Relaxed structures from a DFT study of La on Hf's site next to interstitial H in HfZrO4 (Pc)

They can include metastable forms and reference structures, such as a clean host or a free molecule. Learned potentials proposed many of the starting structures, and made any amorphous part.

A periodic cell (HHf23LaO96Zr24, charge -2), relaxed in r2SCAN:
145
Lattice="-5.2808 -10.1022 5.078 -5.2348 5.0511 -10.1561 5.2962 -5.0511 -10.1561" pbc="T T T"
Zr -0.109 -1.186 -17.792
O -1.373 -4.854 -16.492
O -1.376 0.211 -16.534
O -0.688 -2.177 -15.962
Hf 0.2 -3.869 -15.256
Hf -2.416 -6.213 -15.234
Hf -2.416 -1.145 -15.245
H -2.875 1.422 -14.722
O -3.793 -5.246 -13.965
O -1.181 -4.854 -13.98
O -1.126 0.132 -13.965
O -3.923 -0.374 -13.935
O -4.501 -7.939 -13.441
O -1.904 -7.219 -13.416
O -4.581 -2.951 -13.354
O 0.713 -2.889 -13.445
O -1.92 -2.175 -13.433
Zr -2.743 -8.932 -12.7
Zr -5.371 -6.225 -12.708
Zr -0.132 -6.24 -12.719
Zr -2.761 -3.851 -12.684
Zr 2.503 -3.867 -12.739
Zr -0.112 -1.195 -12.683
Zr -2.774 1.13 -12.733
O 1.283 -5.274 -11.458
O -4.001 -10.318 -11.419
O -1.362 -9.907 -11.41
O -3.972 -5.282 -11.399
O -1.381 -4.894 -11.445
O 3.894 -4.849 -11.431
O -3.998 -0.198 -11.407
O -1.363 0.196 -11.406
O -5.84 -7.344 -10.982
O 1.946 -2.859 -10.974
O -0.664 -7.232 -10.854
O -0.738 -2.23 -10.946
O -3.257 -7.965 -10.836
O -3.317 -2.872 -10.837
O -5.938 -2.165 -10.793
O -3.317 2.153 -10.801
Hf 0.19 -3.907 -10.26
Hf -2.425 -11.274 -10.163
Hf -5.033 -8.966 -10.17
Hf 0.204 -8.931 -10.158
Hf -2.43 -6.237 -10.158
Hf 2.85 -6.243 -10.193
Hf -5.067 -3.905 -10.149
Hf -2.398 -1.168 -10.137
Hf -5.042 1.169 -10.145
O -3.794 -10.305 -8.878
O -1.184 -9.896 -8.891
O 1.426 -5.27 -8.94
O -3.8 -5.244 -8.88
O -1.173 -4.864 -8.916
O 4.09 -4.886 -8.934
O -3.801 -0.204 -8.884
O -6.441 0.201 -8.876
O -1.15 0.151 -8.864
O -6.397 -4.81 -8.792
O 0.734 -2.825 -8.664
O -1.913 -12.263 -8.361
O -4.558 -7.932 -8.356
O 0.698 -7.938 -8.316
O -1.921 -7.208 -8.315
O 3.327 -7.207 -8.341
O -4.531 -2.872 -8.317
O -1.881 -2.188 -8.302
O -7.195 -2.14 -8.293
O -4.567 2.146 -8.305
O -7.149 -7.198 -7.928
Zr 2.448 -3.899 -7.735
Zr -0.144 -11.257 -7.607
Zr -2.782 -8.912 -7.606
Zr 2.494 -8.903 -7.604
Zr -0.145 -6.232 -7.62
Zr -8.03 -3.86 -7.592
Zr -2.766 -3.872 -7.615
Zr -5.399 -1.188 -7.617
Zr -2.74 1.153 -7.608
Zr -5.379 -6.235 -7.54
Zr -0.053 -1.351 -7.488
O 1.292 -5.261 -6.352
O 1.429 -2.701 -6.393
O -4.031 -10.291 -6.32
O 1.235 -10.28 -6.325
O -1.409 -9.908 -6.335
O -9.282 -5.249 -6.298
O -3.993 -5.226 -6.313
O -1.357 -4.857 -6.345
O -6.644 -4.836 -6.282
O -4.049 -0.182 -6.343
O -1.442 0.159 -6.314
O -0.698 -12.29 -5.797
O -3.327 -7.9 -5.796
O 1.932 -7.912 -5.761
O -0.694 -7.233 -5.77
O -8.594 -2.854 -5.782
O -3.364 -2.861 -5.782
O -5.965 -2.171 -5.762
O -3.334 2.181 -5.766
O -0.789 -2.204 -5.651
O -5.885 -7.185 -5.612
Hf 0.201 -13.969 -5.074
Hf -2.461 -11.29 -5.081
Hf 0.18 -8.926 -5.06
Hf -7.701 -6.258 -5.08
Hf -2.434 -6.212 -5.073
Hf -5.086 -3.876 -5.068
Hf -2.486 -1.174 -5.066
Hf -5.07 -8.947 -5.016
Hf 0.282 -3.903 -5.041
O -3.778 -10.281 -3.793
O -1.197 -9.937 -3.841
O -9.091 -5.26 -3.801
O -3.838 -5.241 -3.81
O -6.474 -4.85 -3.787
O -1.228 -4.83 -3.809
O -3.884 -0.194 -3.828
O -1.257 0.219 -3.817
O -1.901 -12.307 -3.309
O -1.943 -7.211 -3.255
O -4.55 -7.923 -3.234
O -7.216 -7.217 -3.22
O -4.577 -2.899 -3.244
O 0.676 -2.851 -3.249
O -1.987 -2.118 -3.18
Zr -5.414 -6.23 -2.555
Zr -2.776 -8.926 -2.5
Zr -0.179 -6.255 -2.513
Zr -2.777 -3.874 -2.536
Zr -0.182 -1.137 -2.528
O -4.164 -10.126 -1.3
O -1.3 -9.836 -1.308
O -4.037 -5.244 -1.258
O -1.402 -4.86 -1.251
O -3.334 -7.893 -0.661
O -5.991 -7.22 -0.722
O -3.341 -2.887 -0.682
O -0.707 -2.189 -0.688
Hf -5.132 -8.884 0.022
Hf -2.456 -6.216 0.026
La -2.563 -11.462 0.064
O -3.84 -5.212 1.273
O -3.986 -10.176 1.373
O -4.574 -7.853 1.825
